Relaxed point defects in Li4Fe3Cr3Nb2O16 (Cm)

Each is one defect in a periodic cell, named by the atoms that it adds and removes. Nearby atoms may have rearranged, and its site needn't be the most stable one. Unless it was free, the lattice is the bulk crystal's, which may come from another functional.

One Cr vacancy (Cr8Fe9Li12Nb6O48, net moment 18 μB), relaxed in r2SCAN+U:
83
Lattice="-10.1969 0 0.0128 5.0985 -8.8565 -0.0064 10.0903 -11.8086 9.563" pbc="T T T"
Nb -1.727 -8.875 0.038
Li -0.025 -5.913 0.002
Nb 3.384 -5.929 0.041
Li -5.069 -3.001 0.018
Nb -1.732 -2.949 0.038
Li -4.987 -8.693 0.074
O 4.036 -7.429 0.891
O -0.853 -1.468 0.947
O -3.343 -9.137 0.971
O -0.881 -7.392 1.005
O 1.645 -5.899 1.014
O -5.975 -4.457 1.018
O -0.855 -4.409 0.97
O -3.404 -2.871 1.005
O -5.923 -1.496 0.967
O 1.56 -8.776 1.131
O -3.456 -5.636 1.095
O 1.638 -2.94 1.134
Cr 0.843 -10.28 2.11
Cr 5.929 -10.314 2.146
Fe 3.362 -8.821 2.128
Cr 0.827 -4.39 2.121
Cr 0.874 -7.384 2.19
Fe -1.874 -5.962 2.151
Cr -4.312 -4.586 2.237
Fe -6.873 -2.943 2.163
O 0.034 -11.815 2.964
O 5.066 -9.075 3.016
O -0.001 -5.925 2.964
O 5.26 -11.785 3.262
O -2.726 -10.474 3.348
O 2.381 -10.125 3.327
O 0.157 -8.824 3.315
O 2.356 -7.488 3.315
O 2.37 -4.258 3.345
O -2.73 -4.569 3.361
O -2.592 -7.146 3.518
O -5 -5.665 3.456
Li 3.306 -11.79 3.906
Li -1.781 -8.845 3.929
Li 3.31 -5.864 3.936
Li -0.006 -11.891 4.768
Nb 6.736 -11.817 4.804
Nb 1.602 -8.895 4.832
Li 5.059 -8.847 4.778
Nb -3.445 -5.997 4.765
Li -0.103 -5.931 4.778
O 5.905 -13.297 5.717
O 8.43 -11.807 5.684
O 5.9 -10.34 5.736
O 3.308 -8.851 5.693
O 0.813 -7.382 5.735
O 3.324 -14.723 5.787
O 0.836 -13.274 5.82
O 0.803 -10.355 5.754
O 5.869 -7.403 5.75
O 8.433 -14.757 5.876
O 3.327 -11.795 5.881
O -1.77 -8.855 5.892
Fe 9.23 -16.199 6.945
Cr 6.776 -14.757 6.91
Fe 4.127 -13.263 6.95
Fe 9.317 -13.344 6.946
Cr 1.664 -11.84 6.934
Cr 6.752 -8.859 6.915
Fe 4.095 -16.258 6.972
Fe 4.136 -10.393 6.967
Fe -1 -10.31 6.973
O 10.111 -17.727 7.776
O 5.051 -14.774 7.792
O -0.068 -11.788 7.826
O 2.485 -16.419 8.148
O 7.613 -16.053 8.145
O 7.637 -13.466 8.131
O 2.536 -13.124 8.144
O 7.578 -10.157 8.114
O 4.779 -17.717 8.202
O 9.913 -14.78 8.182
O 4.815 -11.825 8.183
O 2.518 -10.52 8.196
Li 6.655 -17.687 8.733
Li 1.571 -14.754 8.73
Li 6.687 -11.814 8.701
